Relaxed surfaces of Pd8InSb2 (C2/m)

Miller indices refer to the conventional cell with roughly a = 14.9 Å, b = 4.1 Å, c = 6.5 Å, beta = 110.1°. A slab's termination, or an adsorbate's site, needn't be the most stable one. Unless it was free, the lattice is the bulk crystal's, which may come from another functional.

A (100) slab (2 In, 16 Pd and 4 Sb atoms), relaxed in RPBE:
22
Lattice="4.1893 0 0 0 6.5428 0 0 0 26.9978" pbc="T T F"
Sb 0 0.624 7.169
Pd 2.095 5.335 7.493
Pd 0 3.313 7.95
Pd 2.095 1.354 8.704
Pd 0 5.794 9.466
In 2.095 3.901 9.909
Pd 0 2.042 10.488
Pd 2.095 6.444 11.217
Pd 0 4.592 12.195
Pd 2.095 2.554 12.43
Sb 0 0.715 12.778
Sb 2.095 4.512 14.22
Pd 0 2.673 14.568
Pd 2.095 0.635 14.803
Pd 0 5.325 15.78
Pd 2.095 3.185 16.51
In 0 1.325 17.089
Pd 2.095 5.975 17.532
Pd 0 3.872 18.294
Pd 2.095 1.913 19.048
Pd 0 6.434 19.505
Sb 2.095 4.603 19.828

A (100) slab with OH added as an adsorbate (1 H, 4 In, 1 O, 32 Pd and 8 Sb atoms), relaxed in RPBE with the first 22 atoms held:
46
Lattice="4.1893 6.5428 0 -4.1893 6.5428 0 0 0 26.9978" pbc="T T F"
Sb 0 0.624 5.919
Sb 0 7.166 5.919
Pd -2.095 5.335 6.243
Pd 2.095 5.335 6.243
Pd 0 3.313 6.7
Pd 0 9.856 6.7
Pd -2.095 7.897 7.454
Pd 2.095 7.897 7.454
Pd 0 5.794 8.216
Pd 0 12.337 8.216
In -2.095 3.901 8.659
In 2.095 3.901 8.659
Pd 0 2.042 9.238
Pd 0 8.585 9.238
Pd -2.095 6.444 9.967
Pd 2.095 6.444 9.967
Pd 0 4.592 10.945
Pd 0 11.135 10.945
Pd -2.095 9.097 11.18
Pd 2.095 9.097 11.18
Sb 0 0.715 11.528
Sb 0 7.258 11.528
Sb -2.095 4.506 12.974
Sb 2.095 4.497 12.986
Pd -0.005 2.667 13.324
Pd 0.005 9.21 13.324
Pd 2.095 7.162 13.54
Pd -2.095 7.174 13.552
Pd 0.003 5.318 14.516
Pd -0.003 11.861 14.516
Pd -2.095 9.713 15.268
Pd 2.095 9.727 15.271
In -0.009 1.309 15.831
In 0.009 7.852 15.831
Pd -2.095 5.952 16.27
Pd 2.095 5.995 16.267
Pd -0.005 3.832 17.063
Pd 0.005 10.375 17.063
Pd -2.095 8.4 17.781
Pd 2.095 8.44 17.81
Pd 0.032 6.396 18.244
Pd -0.032 12.938 18.244
Sb 2.095 4.528 18.568
Sb -2.095 4.595 18.577
O 2.095 4.231 20.586
H 2.095 5.096 21.033

A (100) slab with OH added as an adsorbate (1 H, 4 In, 1 O, 32 Pd and 8 Sb atoms), relaxed in RPBE with the first 22 atoms held:
46
Lattice="4.1893 6.5428 0 -4.1893 6.5428 0 0 0 26.9978" pbc="T T F"
Sb 0 0.624 5.919
Sb 0 7.166 5.919
Pd -2.095 5.335 6.243
Pd 2.095 5.335 6.243
Pd 0 3.313 6.7
Pd 0 9.856 6.7
Pd -2.095 7.897 7.454
Pd 2.095 7.897 7.454
Pd 0 5.794 8.216
Pd 0 12.337 8.216
In -2.095 3.901 8.659
In 2.095 3.901 8.659
Pd 0 2.042 9.238
Pd 0 8.585 9.238
Pd -2.095 6.444 9.967
Pd 2.095 6.444 9.967
Pd 0 4.592 10.945
Pd 0 11.135 10.945
Pd -2.095 9.097 11.18
Pd 2.095 9.097 11.18
Sb 0 0.715 11.528
Sb 0 7.258 11.528
Sb -2.091 4.511 12.973
Sb 2.096 4.502 12.98
Pd -0.001 2.663 13.319
Pd 0.002 9.22 13.321
Pd 2.085 7.173 13.534
Pd -2.079 7.182 13.562
Pd -0.003 5.326 14.512
Pd 0.001 11.899 14.508
Pd -2.093 9.695 15.277
Pd 2.107 9.708 15.254
In 0.033 1.324 15.86
In -0.004 7.859 15.862
Pd -2.073 5.955 16.289
Pd 2.079 5.978 16.255
Pd 0.014 3.885 17.032
Pd 0.001 10.443 16.985
Pd 2.124 8.433 17.779
Pd -2.098 8.507 17.885
Pd 0.012 12.957 18.25
Pd 0.023 6.425 18.354
Sb -2.102 4.51 18.548
Sb 2.087 4.656 18.557
O -1.049 7.772 19.678
H -1.672 7.238 20.202

A (100) slab with O2H added as an adsorbate (1 H, 4 In, 2 O, 32 Pd and 8 Sb atoms), relaxed in RPBE with the first 22 atoms held:
47
Lattice="4.1893 6.5428 0 -4.1893 6.5428 0 0 0 26.9978" pbc="T T F"
Sb 0 0.624 5.919
Sb 0 7.166 5.919
Pd -2.095 5.335 6.243
Pd 2.095 5.335 6.243
Pd 0 3.313 6.7
Pd 0 9.856 6.7
Pd -2.095 7.897 7.454
Pd 2.095 7.897 7.454
Pd 0 5.794 8.216
Pd 0 12.337 8.216
In -2.095 3.901 8.659
In 2.095 3.901 8.659
Pd 0 2.042 9.238
Pd 0 8.585 9.238
Pd -2.095 6.444 9.967
Pd 2.095 6.444 9.967
Pd 0 4.592 10.945
Pd 0 11.135 10.945
Pd -2.095 9.097 11.18
Pd 2.095 9.097 11.18
Sb 0 0.715 11.528
Sb 0 7.258 11.528
Sb -2.096 4.498 12.985
Sb 2.099 4.507 12.972
Pd 0.003 2.672 13.323
Pd -0.002 9.208 13.325
Pd -2.099 7.165 13.535
Pd 2.101 7.176 13.552
Pd -0.001 5.328 14.505
Pd 0.004 11.859 14.522
Pd -2.092 9.723 15.265
Pd 2.093 9.722 15.273
In 0.005 1.316 15.831
In -0.003 7.855 15.836
Pd -2.09 6.007 16.26
Pd 2.093 5.953 16.269
Pd 0.015 3.85 17.049
Pd -0.016 10.373 17.068
Pd -2.103 8.449 17.812
Pd 2.093 8.401 17.785
Pd 0.026 12.945 18.238
Pd -0.031 6.412 18.255
Sb -2.09 4.537 18.535
Sb 2.09 4.605 18.583
O -2.049 4.278 20.634
O -1.114 5.245 21.22
H -1.738 5.908 21.578

A (100) slab with O2H added as an adsorbate (1 H, 4 In, 2 O, 32 Pd and 8 Sb atoms), relaxed in RPBE with the first 22 atoms held:
47
Lattice="4.1893 6.5428 0 -4.1893 6.5428 0 0 0 26.9978" pbc="T T F"
Sb 0 0.624 5.919
Sb 0 7.166 5.919
Pd -2.095 5.335 6.243
Pd 2.095 5.335 6.243
Pd 0 3.313 6.7
Pd 0 9.856 6.7
Pd -2.095 7.897 7.454
Pd 2.095 7.897 7.454
Pd 0 5.794 8.216
Pd 0 12.337 8.216
In -2.095 3.901 8.659
In 2.095 3.901 8.659
Pd 0 2.042 9.238
Pd 0 8.585 9.238
Pd -2.095 6.444 9.967
Pd 2.095 6.444 9.967
Pd 0 4.592 10.945
Pd 0 11.135 10.945
Pd -2.095 9.097 11.18
Pd 2.095 9.097 11.18
Sb 0 0.715 11.528
Sb 0 7.258 11.528
Sb -2.091 4.512 12.971
Sb 2.095 4.503 12.983
Pd -0.002 2.662 13.321
Pd 0.002 9.223 13.32
Pd 2.083 7.181 13.545
Pd -2.076 7.185 13.558
Pd -0.004 5.327 14.514
Pd 0.003 11.905 14.5
Pd -2.097 9.688 15.276
Pd 2.107 9.727 15.259
In 0.02 1.326 15.863
In 0.005 7.862 15.859
Pd -2.075 5.98 16.287
Pd 2.081 5.97 16.257
Pd 0.014 3.889 17.038
Pd -0.007 10.448 16.979
Pd 2.115 8.43 17.779
Pd -2.085 8.517 17.893
Pd 0.006 12.957 18.25
Pd 0.014 6.407 18.358
Sb -2.108 4.514 18.535
Sb 2.088 4.655 18.57
O -0.836 7.924 19.644
O -1.563 7.36 20.81
H -1.252 7.98 21.498

A (100) slab (2 In, 16 Pd and 4 Sb atoms), relaxed in r2SCAN:
22
Lattice="4.1151 0 0 0 6.4249 0 0 0 26.7754" pbc="T T F"
Sb 0 0.6 7.153
Pd 2.058 5.215 7.499
Pd 0 3.256 7.937
Pd 2.058 1.329 8.666
Pd 0 5.678 9.423
In 2.058 3.82 9.861
Pd 0 2.003 10.416
Pd 2.058 6.318 11.125
Pd 0 4.498 12.1
Pd 2.058 2.495 12.329
Sb 0 0.693 12.666
Sb 2.058 4.404 14.109
Pd 0 2.601 14.446
Pd 2.058 0.599 14.675
Pd 0 5.203 15.65
Pd 2.058 3.094 16.359
In 0 1.276 16.914
Pd 2.058 5.844 17.352
Pd 0 3.768 18.109
Pd 2.058 1.841 18.839
Pd 0 6.306 19.276
Sb 2.058 4.496 19.622

A (51-1) slab (5 In, 40 Pd and 10 Sb atoms), relaxed in r2SCAN:
55
Lattice="7.6297 0 0 -0.0952 10.0664 0 0 0 24.8257" pbc="T T F"
Sb 0.34 3.059 7.171
Pd 4.755 6.651 7.542
Pd 5.435 3.88 7.552
Pd 0.007 5.708 7.635
Pd 1.496 0.419 7.654
In 2.039 7.574 7.678
Pd 6.391 1.07 7.756
Pd 7.009 8.433 7.801
Pd 4.207 9.312 7.756
Sb 3.793 1.858 7.919
Pd 2.543 4.425 7.914
Sb 5.884 5.616 9.607
Pd 7.107 3.006 9.811
Pd 3.248 6.398 9.911
Pd 2.544 9.192 9.9
Pd 2.127 1.842 10.031
Pd 5.426 8.237 10.024
In 7.513 10.062 10.009
Pd 4.949 0.898 10.161
Pd 4.279 3.639 10.174
Pd 0.45 7.071 10.157
Sb 1.646 4.407 10.467
Sb 3.666 8.136 12.019
Pd 0.419 1.623 12.199
Pd 4.853 5.482 12.304
Pd 1.051 8.918 12.282
Pd 3.311 0.706 12.364
In 5.41 2.502 12.413
Pd 7.51 4.299 12.462
Pd 2.044 6.153 12.543
Pd 5.872 9.589 12.522
Pd 2.772 3.382 12.626
Sb 7.059 6.935 12.806
Sb 1.545 0.597 14.359
Pd 6.542 1.365 14.651
Pd 5.871 4.107 14.665
Pd 2.645 8 14.669
Pd 1.064 3.163 14.795
In 3.212 5.009 14.817
Pd 5.299 6.835 14.802
Pd 0.552 5.879 14.926
Pd 7.478 8.673 14.915
Pd 3.714 1.999 15.015
Sb 4.841 9.455 15.218
Pd 0.648 0.579 16.912
Sb 7.028 3.147 16.907
Pd 3.717 6.638 17.025
Pd 4.43 3.935 17.07
Pd 6.518 5.759 17.069
In 1.056 7.497 17.148
Pd 1.695 4.585 17.172
Pd 3.088 9.363 17.191
Pd 5.385 1.125 17.273
Pd 5.97 8.42 17.284
Sb 2.851 1.946 17.655

A (112) slab (5 In, 40 Pd and 10 Sb atoms), relaxed in r2SCAN:
55
Lattice="7.7073 0 0 -0.0428 10.4409 0 0 0 24.0322" pbc="T T F"
Sb 2.551 3.099 7.157
Pd 2.921 5.761 7.376
Sb 0.894 10.012 7.407
Pd 4.115 0.896 7.464
Pd 6.856 1.611 7.532
Pd 5.071 3.725 7.534
In 5.578 6.508 7.491
Pd 0.491 7.357 7.494
Pd 3.28 8.562 7.454
Pd 6.004 9.233 7.59
Pd 0.238 4.442 7.803
Pd 1.996 1.402 9.243
Sb 1.431 6.162 9.588
Pd 3.046 4.032 9.66
Pd 3.923 6.997 9.73
Pd 1.724 8.922 9.684
Pd 7.097 0.09 9.831
Pd 4.915 1.997 9.831
Sb 7.424 2.821 9.795
Pd 5.79 4.939 9.797
In 4.386 9.755 9.753
Pd 6.779 7.662 10
Pd 1.033 4.53 11.704
Pd 0.718 1.69 11.913
Sb 0.334 9.386 11.935
In 3.356 2.516 12.016
Pd 1.942 7.255 11.989
Pd 4.727 8.218 12.043
Pd 2.842 10.246 11.976
Pd 5.993 3.342 12.119
Pd 3.827 5.228 12.056
Sb 6.335 6.087 12.097
Pd 5.678 0.503 12.328
Pd 7.597 7.811 14.032
Pd 0.922 0.093 14.235
Sb 6.995 2.211 14.237
Pd 1.797 3.036 14.201
Pd 7.323 4.943 14.201
In 2.283 5.719 14.28
Pd 4.945 6.551 14.349
Pd 2.746 8.476 14.302
Pd 3.666 1 14.373
Sb 5.238 9.311 14.444
Pd 4.715 3.63 14.789
Pd 6.474 0.59 16.229
Pd 0.665 6.24 16.443
Pd 1.64 1.307 16.498
Pd 7.563 3.422 16.5
Pd 6.177 8.116 16.539
In 1.091 8.965 16.541
Pd 2.597 4.136 16.568
Sb 5.775 5.461 16.625
Pd 3.389 6.911 16.579
Pd 3.748 9.712 16.657
Sb 4.161 1.933 16.875

A (40-1) slab (3 In, 24 Pd and 6 Sb atoms), relaxed in r2SCAN:
33
Lattice="4.1151 0 0 2.0575 12.4044 0 0 0 24.4638" pbc="T T F"
Pd 2.057 11.955 7.479
Sb 4.114 2.262 7.615
Pd 2.056 9.124 7.619
Pd 2.057 3.794 8.057
Sb 2.056 6.444 8.131
In 4.115 10.604 8.678
Pd 2.057 1.092 8.802
Pd 4.114 7.838 9.126
Pd 4.115 5.025 9.395
Pd 2.057 12.268 10.189
Pd 2.058 9.34 10.319
Pd 2.058 6.537 10.793
Pd 2.058 3.717 10.852
Sb 2.057 1.16 11.504
Pd 4.115 10.874 11.473
Pd 4.116 8.092 11.939
In 4.115 5.317 12.232
Pd 4.115 2.542 12.524
Sb 2.058 9.474 12.96
Pd 2.057 12.164 12.991
Pd 2.057 6.917 13.612
Pd 2.057 4.097 13.671
Pd 2.057 1.294 14.144
Pd 4.115 10.77 14.275
Pd 4.115 5.609 15.069
Pd 4.116 2.796 15.338
Pd 2.058 9.542 15.662
In 4.116 0.03 15.785
Sb 2.059 4.19 16.332
Pd 2.058 6.84 16.407
Pd 2.059 1.51 16.845
Sb 4.116 8.372 16.849
Pd 4.115 11.083 16.984
